Relaxed structures: Fm-3m MgS(100) on Pm-3m BaSnO3(100)

5 cells of MgS(100) on 4 of BaSnO3(100), with [031] along [010]; the film is strained by +0.7% and +0.7% in the plane and −0.2% along its normal. The learned potential PET-MAD placed the film on the substrate, for up to three pairs of terminations. DFT then relaxed up to 6 Å on each side of the interface, with the rest of the substrate held and the rest of the film rigid, and the same atoms of each slab alone.

The interface (20 Ba, 35 Mg, 60 O, 35 S and 20 Sn atoms), relaxed in r2SCAN+rVV10:
170
Lattice="8.2465 0 0 0 8.2465 0 0 0 50.4" pbc="T T F"
O 2.059 2.06 6.854
O 6.182 2.06 6.854
O 2.059 6.183 6.854
O 6.182 6.183 6.854
Ba 0.001 4.122 6.978
Ba 4.125 4.122 6.978
Ba 0.001 8.245 6.978
Ba 4.125 8.245 6.978
O 0 2.06 8.915
Sn 2.061 2.059 8.893
O 4.123 2.06 8.915
Sn 6.184 2.059 8.893
O 2.062 4.122 8.915
O 6.185 4.122 8.915
O 0 6.183 8.915
Sn 2.061 6.183 8.893
O 4.123 6.183 8.915
Sn 6.184 6.183 8.893
O 2.062 8.245 8.915
O 6.185 8.245 8.915
O 2.061 2.062 10.964
O 6.184 2.062 10.964
Ba 4.121 4.12 10.993
Ba 8.244 4.12 10.993
O 2.061 6.185 10.964
O 6.184 6.185 10.964
Ba 4.121 8.244 10.993
Ba 8.244 8.244 10.993
O 2.062 0 13.027
O 6.185 0 13.027
O 0 2.062 13.027
Sn 2.062 2.062 13.027
O 4.123 2.062 13.027
Sn 6.185 2.062 13.027
O 2.062 4.123 13.027
O 6.185 4.123 13.027
O 0 6.185 13.027
Sn 2.062 6.185 13.027
O 4.123 6.185 13.027
Sn 6.185 6.185 13.027
Ba 0 0 15.089
Ba 4.123 0 15.089
O 2.062 2.062 15.089
O 6.185 2.062 15.089
Ba 0 4.123 15.089
Ba 4.123 4.123 15.089
O 2.062 6.185 15.089
O 6.185 6.185 15.089
O 2.062 0 17.151
O 6.185 0 17.151
O 0 2.062 17.151
Sn 2.062 2.062 17.151
O 4.123 2.062 17.151
Sn 6.185 2.062 17.151
O 2.062 4.123 17.151
O 6.185 4.123 17.151
O 0 6.185 17.151
Sn 2.062 6.185 17.151
O 4.123 6.185 17.151
Sn 6.185 6.185 17.151
Ba 0 0 19.212
Ba 4.123 0 19.212
O 2.062 2.062 19.212
O 6.185 2.062 19.212
Ba 0 4.123 19.212
Ba 4.123 4.123 19.212
O 2.062 6.185 19.212
O 6.185 6.185 19.212
O 4.112 2.057 21.223
O 2.055 4.135 21.223
O 6.193 4.112 21.223
O 4.135 6.191 21.223
O 2.067 0.01 21.302
Sn 2.065 2.084 21.271
Sn 6.163 2.065 21.271
O 8.237 2.066 21.302
O 0.01 6.182 21.302
Sn 2.084 6.182 21.271
Sn 6.182 6.163 21.271
O 6.181 8.237 21.302
Ba 0.001 0 23.251
Ba 4.124 0.001 23.328
O 5.971 2.171 23.339
O 2.171 2.278 23.339
Ba 0 4.123 23.326
O 6.078 5.971 23.339
O 2.277 6.078 23.339
Ba 4.124 4.124 23.407
O 2.025 0.061 25.016
O 8.188 2.026 25.016
O 0.061 6.222 25.016
O 6.223 8.188 25.017
Sn 6.16 1.916 25.36
Sn 1.916 2.09 25.36
Sn 6.333 6.159 25.36
Sn 2.089 6.332 25.36
O 3.939 1.969 25.769
O 6.278 3.939 25.769
O 1.971 4.31 25.769
O 4.311 6.279 25.769
Mg 3.657 1.778 27.805
Mg 6.471 3.657 27.805
Mg 1.78 4.593 27.805
Mg 4.593 6.47 27.805
S 6.021 1.099 27.881
S 1.099 2.229 27.88
S 7.152 6.021 27.881
S 2.229 7.152 27.881
Mg 0.001 0.002 28.097
S 4.125 4.124 28.256
S 3.322 1.572 30.541
S 6.679 3.322 30.541
S 1.572 4.929 30.541
S 4.928 6.679 30.541
S 0.002 0.002 30.595
Mg 5.785 0.889 30.585
Mg 0.889 2.467 30.585
Mg 4.125 4.126 30.641
Mg 7.362 5.785 30.585
Mg 2.466 7.362 30.586
Mg 0.003 0.002 33.156
S 5.775 0.827 33.156
Mg 3.301 1.652 33.156
S 0.827 2.476 33.156
Mg 6.6 3.301 33.156
S 4.126 4.126 33.156
Mg 1.652 4.95 33.156
S 7.425 5.775 33.156
Mg 4.95 6.6 33.156
S 2.477 7.424 33.156
S 0.003 0.002 35.742
Mg 5.775 0.827 35.742
S 3.301 1.652 35.742
Mg 0.827 2.476 35.742
S 6.6 3.301 35.742
Mg 4.126 4.126 35.742
S 1.652 4.95 35.742
Mg 7.425 5.775 35.742
S 4.95 6.6 35.742
Mg 2.477 7.424 35.742
Mg 0.003 0.002 38.327
S 5.775 0.827 38.327
Mg 3.301 1.652 38.327
S 0.827 2.476 38.327
Mg 6.6 3.301 38.327
S 4.126 4.126 38.327
Mg 1.652 4.95 38.327
S 7.425 5.775 38.327
Mg 4.95 6.6 38.327
S 2.477 7.424 38.327
S 3.301 1.648 40.881
S 6.599 3.297 40.881
S 1.651 4.947 40.881
S 4.95 6.596 40.881
S 0.002 8.245 40.881
Mg 5.776 0.826 40.958
Mg 0.829 2.475 40.958
Mg 4.127 4.125 40.958
Mg 7.426 5.774 40.958
Mg 2.478 7.423 40.958
Mg 0.002 0.001 43.38
Mg 3.3 1.651 43.38
Mg 6.599 3.3 43.38
Mg 1.651 4.949 43.38
Mg 4.949 6.598 43.38
S 5.775 0.823 43.562
S 0.827 2.473 43.562
S 4.125 4.122 43.562
S 7.424 5.771 43.562
S 2.476 7.42 43.562

The strained slab of Fm-3m MgS(100) alone (35 Mg and 35 S atoms), relaxed in r2SCAN+rVV10:
70
Lattice="8.2465 0 0 0 8.2465 0 0 0 28.8" pbc="T T F"
S 5.776 0.825 6.566
S 0.828 2.474 6.566
S 4.127 4.123 6.566
S 7.425 5.773 6.566
S 2.477 7.422 6.566
Mg 0.003 0.001 6.751
Mg 3.302 1.65 6.751
Mg 6.6 3.3 6.751
Mg 1.652 4.949 6.751
Mg 4.951 6.598 6.751
S 0.004 0.002 9.247
Mg 5.777 0.827 9.183
S 3.303 1.652 9.247
Mg 0.829 2.477 9.183
S 6.601 3.301 9.247
Mg 4.127 4.126 9.183
S 1.653 4.95 9.247
Mg 7.426 5.775 9.183
S 4.952 6.599 9.247
Mg 2.478 7.424 9.183
Mg 0.004 0.006 11.814
S 5.777 0.831 11.814
Mg 3.303 1.656 11.814
S 0.829 2.48 11.814
Mg 6.602 3.305 11.814
S 4.128 4.13 11.814
Mg 1.654 4.954 11.814
S 7.426 5.779 11.814
Mg 4.952 6.604 11.814
S 2.478 7.428 11.814
S 0.004 0.006 14.4
Mg 5.777 0.831 14.4
S 3.303 1.656 14.4
Mg 0.829 2.48 14.4
S 6.602 3.305 14.4
Mg 4.128 4.13 14.4
S 1.654 4.954 14.4
Mg 7.426 5.779 14.4
S 4.952 6.604 14.4
Mg 2.478 7.428 14.4
Mg 0.004 0.006 16.985
S 5.777 0.831 16.985
Mg 3.303 1.656 16.985
S 0.829 2.48 16.985
Mg 6.602 3.305 16.985
S 4.128 4.13 16.985
Mg 1.654 4.954 16.985
S 7.426 5.779 16.985
Mg 4.952 6.604 16.985
S 2.478 7.428 16.985
S 0.004 0.003 19.54
S 3.303 1.652 19.54
S 6.601 3.301 19.54
S 1.653 4.951 19.54
S 4.952 6.6 19.54
Mg 5.778 0.83 19.617
Mg 0.83 2.479 19.617
Mg 4.129 4.128 19.617
Mg 7.428 5.778 19.617
Mg 2.48 7.427 19.617
Mg 0.003 0.005 22.039
Mg 3.302 1.655 22.039
Mg 6.601 3.304 22.039
Mg 1.653 4.953 22.039
Mg 4.951 6.603 22.039
S 5.776 0.827 22.22
S 0.829 2.477 22.22
S 4.127 4.126 22.22
S 7.426 5.775 22.22
S 2.478 7.425 22.22

The interface (20 Ba, 35 Mg, 60 O, 35 S and 20 Sn atoms), relaxed in r2SCAN+rVV10:
170
Lattice="8.2465 0 0 0 8.2465 0 0 0 50.4" pbc="T T F"
Sn 2.06 2.06 6.605
O 4.122 2.059 6.586
Sn 6.183 2.06 6.605
O 8.245 2.059 6.586
O 2.064 4.122 6.586
O 6.187 4.122 6.586
Sn 2.06 6.184 6.605
O 4.122 6.182 6.586
Sn 6.183 6.184 6.605
O 8.245 6.182 6.586
O 2.064 8.245 6.586
O 6.187 8.245 6.586
O 2.062 2.061 8.631
O 6.185 2.061 8.631
Ba 4.122 4.12 8.577
Ba 8.245 4.12 8.577
O 2.062 6.184 8.631
O 6.185 6.184 8.631
Ba 4.122 8.243 8.577
Ba 8.245 8.243 8.577
O 0.001 2.061 10.687
Sn 2.062 2.06 10.693
O 4.124 2.061 10.687
Sn 6.186 2.06 10.693
O 2.064 4.122 10.688
O 6.187 4.122 10.688
O 0.001 6.184 10.687
Sn 2.062 6.183 10.693
O 4.124 6.184 10.687
Sn 6.186 6.183 10.693
O 2.064 8.245 10.688
O 6.187 8.245 10.688
Ba 0 0 12.747
Ba 4.123 0 12.747
O 2.062 2.062 12.747
O 6.185 2.062 12.747
Ba 0 4.123 12.747
Ba 4.123 4.123 12.747
O 2.062 6.185 12.747
O 6.185 6.185 12.747
O 2.062 0 14.809
O 6.185 0 14.809
O 0 2.062 14.809
Sn 2.062 2.062 14.809
O 4.123 2.062 14.809
Sn 6.185 2.062 14.809
O 2.062 4.123 14.809
O 6.185 4.123 14.809
O 0 6.185 14.809
Sn 2.062 6.185 14.809
O 4.123 6.185 14.809
Sn 6.185 6.185 14.809
Ba 0 0 16.871
Ba 4.123 0 16.871
O 2.062 2.062 16.871
O 6.185 2.062 16.871
Ba 0 4.123 16.871
Ba 4.123 4.123 16.871
O 2.062 6.185 16.871
O 6.185 6.185 16.871
O 2.062 0 18.932
O 6.185 0 18.932
O 0 2.062 18.932
Sn 2.062 2.062 18.932
O 4.123 2.062 18.932
Sn 6.185 2.062 18.932
O 2.062 4.123 18.932
O 6.185 4.123 18.932
O 0 6.185 18.932
Sn 2.062 6.185 18.932
O 4.123 6.185 18.932
Sn 6.185 6.185 18.932
O 2.061 2.06 20.997
O 6.186 2.064 20.968
Ba 0.007 4.132 20.971
Ba 4.115 4.13 20.971
O 2.06 6.186 21.003
O 6.187 6.183 20.997
Ba 0.009 8.239 20.971
Ba 4.117 8.238 20.971
O 0.007 2.07 22.99
O 4.117 2.054 22.987
Sn 6.186 2.062 23.008
O 6.179 4.131 22.993
O 6.195 8.241 22.984
Sn 2.062 2.06 23.067
O 2.066 4.15 23.096
O 0.029 6.18 23.102
Sn 2.063 6.184 23.114
O 4.096 6.188 23.093
Sn 6.186 6.186 23.067
O 2.057 8.217 23.099
Ba 4.122 0.095 24.981
O 6.184 2.06 25.013
Ba 0.007 4.024 24.984
Ba 4.219 4.126 24.981
Ba 8.148 8.242 24.984
O 2.062 2.062 25.076
O 6.182 6.196 25.077
O 2.072 6.177 25.344
Mg 2.079 6.172 27.323
S 2.964 0.37 28.14
S 1.227 3.712 28.14
S 4.548 5.291 28.141
S 7.889 7.029 28.14
S 6.222 2.035 28.241
Mg 0.483 1.272 28.437
Mg 3.714 2.811 28.438
Mg 6.987 4.541 28.442
Mg 5.448 7.773 28.433
Mg 2.919 0.31 30.811
Mg 6.221 2.035 30.826
Mg 1.275 3.767 30.809
Mg 4.491 5.339 30.81
Mg 7.948 6.983 30.81
S 0.47 1.238 30.88
S 3.725 2.837 30.88
S 7.019 4.533 30.882
S 2.096 6.162 30.892
S 5.42 7.787 30.878
S 2.921 0.388 33.446
Mg 0.447 1.213 33.446
S 6.22 2.037 33.446
Mg 3.746 2.862 33.446
S 1.272 3.687 33.446
Mg 7.045 4.511 33.446
S 4.571 5.336 33.446
Mg 2.097 6.161 33.446
S 7.869 6.985 33.446
Mg 5.395 7.81 33.446
Mg 2.921 0.388 36.031
S 0.447 1.213 36.031
Mg 6.22 2.037 36.031
S 3.746 2.862 36.031
Mg 1.272 3.687 36.031
S 7.045 4.511 36.031
Mg 4.571 5.336 36.031
S 2.097 6.161 36.031
Mg 7.869 6.985 36.031
S 5.395 7.81 36.031
S 2.921 0.388 38.617
Mg 0.447 1.213 38.617
S 6.22 2.037 38.617
Mg 3.746 2.862 38.617
S 1.272 3.687 38.617
Mg 7.045 4.511 38.617
S 4.571 5.336 38.617
Mg 2.097 6.161 38.617
S 7.869 6.985 38.617
Mg 5.395 7.81 38.617
Mg 2.923 0.387 41.248
S 0.447 1.209 41.171
Mg 6.221 2.036 41.248
S 3.746 2.859 41.171
Mg 1.273 3.686 41.248
S 7.044 4.508 41.171
Mg 4.572 5.335 41.248
S 2.096 6.157 41.171
Mg 7.87 6.984 41.248
S 5.395 7.807 41.171
Mg 0.446 1.212 43.67
Mg 3.745 2.861 43.67
Mg 7.044 4.51 43.67
Mg 2.096 6.16 43.67
Mg 5.394 7.809 43.67
S 2.921 0.384 43.852
S 6.219 2.034 43.852
S 1.272 3.683 43.852
S 4.57 5.332 43.852
S 7.869 6.981 43.852
